Relaxed structures: P-3m1 MgI2(0001) on P63mc CdS(0001)A

4 cells of MgI2(0001) on 4 of CdS(0001)A, with [2-1-10] along [11-20]; the film is strained by −0.1% and −0.1% in the plane and +0.3% along its normal. The learned potential PET-MAD placed the film on the substrate, for up to three pairs of terminations. DFT then relaxed up to 6 Å on each side of the interface, with the rest of the substrate held and the rest of the film rigid, and the same atoms of each slab alone.

The interface (28 Cd, 24 I, 12 Mg and 28 S atoms), relaxed in r2SCAN+rVV10:
92
Lattice="8.2985 0 0 -4.1492 7.1867 0 0 0 56" pbc="T T F"
Cd -0.062 2.398 6.982
S 4.138 4.802 7.913
S 1.906 1.29 8.278
S 6.316 1.287 8.277
S -0.014 4.655 8.279
Cd 4.098 2.542 8.937
Cd 2.188 5.937 8.937
Cd -2.219 5.955 8.954
Cd -0.033 2.427 9.683
S 4.149 2.393 11.547
S -2.072 5.99 11.557
S 2.072 5.99 11.551
S 0.002 2.389 12.055
Cd 2.075 1.198 12.473
Cd 6.224 1.198 12.473
Cd 0 4.791 12.473
Cd 4.149 4.791 12.473
S 2.075 1.198 15.014
S 6.224 1.198 15.014
S 0 4.791 15.014
S 4.149 4.791 15.014
Cd 0 2.396 15.853
Cd 4.149 2.396 15.853
Cd -2.075 5.989 15.853
Cd 2.075 5.989 15.853
S 0 2.396 18.394
S 4.149 2.396 18.394
S -2.075 5.989 18.394
S 2.075 5.989 18.394
Cd 2.075 1.198 19.234
Cd 6.224 1.198 19.234
Cd 0 4.791 19.234
Cd 4.149 4.791 19.234
S 2.075 1.198 21.774
S 6.224 1.198 21.774
S 0 4.791 21.774
S 4.149 4.791 21.774
Cd 0 2.396 22.614
Cd 4.149 2.396 22.614
Cd -2.075 5.989 22.614
Cd 2.075 5.989 22.614
S 2.07 5.991 25.102
S -0.024 2.409 25.164
S 4.169 2.411 25.164
S -2.079 5.968 25.164
Cd 2.072 1.202 25.919
Cd 6.219 1.144 26.034
Cd 0.042 4.822 26.031
Cd 4.094 4.824 26.033
S 2.079 1.202 28.5
S 6.227 0.99 28.56
S 0.186 4.901 28.557
S 3.956 4.909 28.559
Cd -0.126 2.475 28.662
Cd 4.285 2.481 28.665
Cd -2.076 5.839 28.664
I -0.018 2.413 32.019
I 4.142 2.413 32.018
I -2.087 5.997 32.018
I 2.062 6.002 31.968
Mg 2.064 3.649 33.658
Mg 6.212 3.608 33.694
Mg 0.026 7.179 33.659
Mg 4.1 7.179 33.658
I 2.064 1.21 35.3
I 6.214 1.212 35.351
I -0.011 4.803 35.351
I 4.141 4.803 35.352
I -0.012 2.416 38.872
I 4.137 2.416 38.872
I -2.087 6.009 38.872
I 2.062 6.009 38.872
Mg -0.012 0.02 40.543
Mg 4.137 0.02 40.543
Mg -2.087 3.614 40.543
Mg 2.062 3.614 40.543
I 2.062 1.218 42.213
I 6.212 1.218 42.213
I -0.012 4.811 42.213
I 4.137 4.811 42.213
I -0.016 2.413 45.737
I 4.134 2.413 45.737
I -2.09 6.006 45.737
I 2.059 6.006 45.737
Mg 4.133 0.015 47.399
Mg 8.282 0.015 47.399
Mg 2.058 3.608 47.399
Mg 6.207 3.608 47.399
I 2.06 1.215 49.056
I 6.209 1.215 49.056
I -0.015 4.808 49.056
I 4.135 4.808 49.056

The strained slab of P-3m1 MgI2(0001) alone (24 I and 12 Mg atoms), relaxed in r2SCAN+rVV10:
36
Lattice="8.2985 0 0 -4.1492 7.1867 0 0 0 30.24" pbc="T T F"
I -0.018 2.419 6.609
I 4.134 2.419 6.609
I -2.091 6.013 6.61
I 2.057 6.013 6.608
Mg 4.133 0.026 8.269
Mg 8.28 0.026 8.268
Mg 2.058 3.619 8.268
Mg 6.207 3.619 8.269
I 2.057 1.219 9.932
I 6.207 1.22 9.932
I -0.017 4.814 9.932
I 4.132 4.814 9.931
I -0.014 2.421 13.448
I 4.135 2.421 13.448
I -2.088 6.015 13.448
I 2.061 6.015 13.448
Mg -0.014 0.026 15.119
Mg 4.136 0.026 15.119
Mg -2.088 3.619 15.119
Mg 2.061 3.619 15.119
I 2.061 1.224 16.789
I 6.21 1.224 16.789
I -0.014 4.817 16.789
I 4.136 4.817 16.789
I -0.017 2.418 20.313
I 4.132 2.418 20.313
I -2.092 6.012 20.313
I 2.058 6.012 20.313
Mg 4.131 0.021 21.975
Mg 8.28 0.021 21.975
Mg 2.057 3.614 21.975
Mg 6.206 3.614 21.975
I 2.058 1.22 23.632
I 6.208 1.22 23.632
I -0.016 4.814 23.632
I 4.133 4.814 23.632

The interface (28 Cd, 24 I, 12 Mg and 28 S atoms), relaxed in r2SCAN+rVV10:
92
Lattice="8.2985 0 0 -4.1492 7.1867 0 0 0 56" pbc="T T F"
S 2.058 1.144 6.732
S -0.062 4.819 6.734
S 4.183 4.824 6.736
Cd 0.375 2.621 7.716
Cd 3.745 2.622 7.712
Cd 2.059 5.546 7.712
Cd -2.087 5.992 7.693
S -0.014 2.397 10.206
S 4.146 2.396 10.204
S 2.067 5.999 10.203
S -2.083 5.993 10.258
Cd 2.066 1.191 11.039
Cd 6.214 1.201 11.039
Cd -0.017 4.802 11.039
Cd 4.15 4.799 11.039
S 2.075 1.198 13.58
S 6.224 1.198 13.58
S 0 4.791 13.58
S 4.149 4.791 13.58
Cd 0 2.396 14.42
Cd 4.149 2.396 14.42
Cd -2.075 5.989 14.42
Cd 2.075 5.989 14.42
S 0 2.396 16.961
S 4.149 2.396 16.961
S -2.075 5.989 16.961
S 2.075 5.989 16.961
Cd 2.075 1.198 17.8
Cd 6.224 1.198 17.8
Cd 0 4.791 17.8
Cd 4.149 4.791 17.8
S 2.075 1.198 20.341
S 6.224 1.198 20.341
S 0 4.791 20.341
S 4.149 4.791 20.341
Cd 0 2.396 21.181
Cd 4.149 2.396 21.181
Cd -2.075 5.989 21.181
Cd 2.075 5.989 21.181
S 0 2.396 23.721
S 4.149 2.396 23.721
S -2.075 5.989 23.721
S 2.075 5.989 23.721
Cd 2.051 1.186 24.461
Cd 6.244 1.186 24.454
Cd 4.147 4.817 24.46
Cd -0.002 4.793 24.848
S 2.08 1.195 26.964
S 6.241 1.191 26.958
S 4.156 4.794 26.964
Cd 4.163 2.392 27.172
S 0.005 4.791 27.556
Cd 0.01 2.172 28.137
Cd -2.26 6.099 28.141
Cd 2.277 6.098 28.138
S 0.008 0 29.555
I 4.167 2.442 32.199
I 0.017 2.477 32.276
I -2.02 6.013 32.282
I 2.054 6.012 32.284
Mg 2.093 1.245 33.91
Mg 6.236 1.245 33.911
Mg 4.166 4.835 33.911
Mg 0.016 4.836 33.974
I 0.014 0.048 35.573
I 4.163 0.07 35.602
I -2.079 3.628 35.602
I 2.109 3.628 35.601
I 0.017 2.435 39.127
I 4.166 2.435 39.127
I -2.058 6.029 39.127
I 2.092 6.029 39.127
Mg 2.092 1.237 40.797
Mg 6.241 1.237 40.797
Mg 0.017 4.831 40.797
Mg 4.166 4.831 40.797
I 0.017 0.04 42.468
I 4.166 0.04 42.468
I -2.058 3.633 42.468
I 2.092 3.633 42.468
I 0.018 2.431 45.992
I 4.167 2.431 45.992
I -2.057 6.024 45.992
I 2.093 6.024 45.992
Mg 2.094 1.231 47.653
Mg 6.243 1.231 47.653
Mg 0.019 4.824 47.653
Mg 4.169 4.824 47.653
I 0.019 0.036 49.31
I 4.168 0.036 49.31
I -2.056 3.629 49.31
I 2.093 3.629 49.31
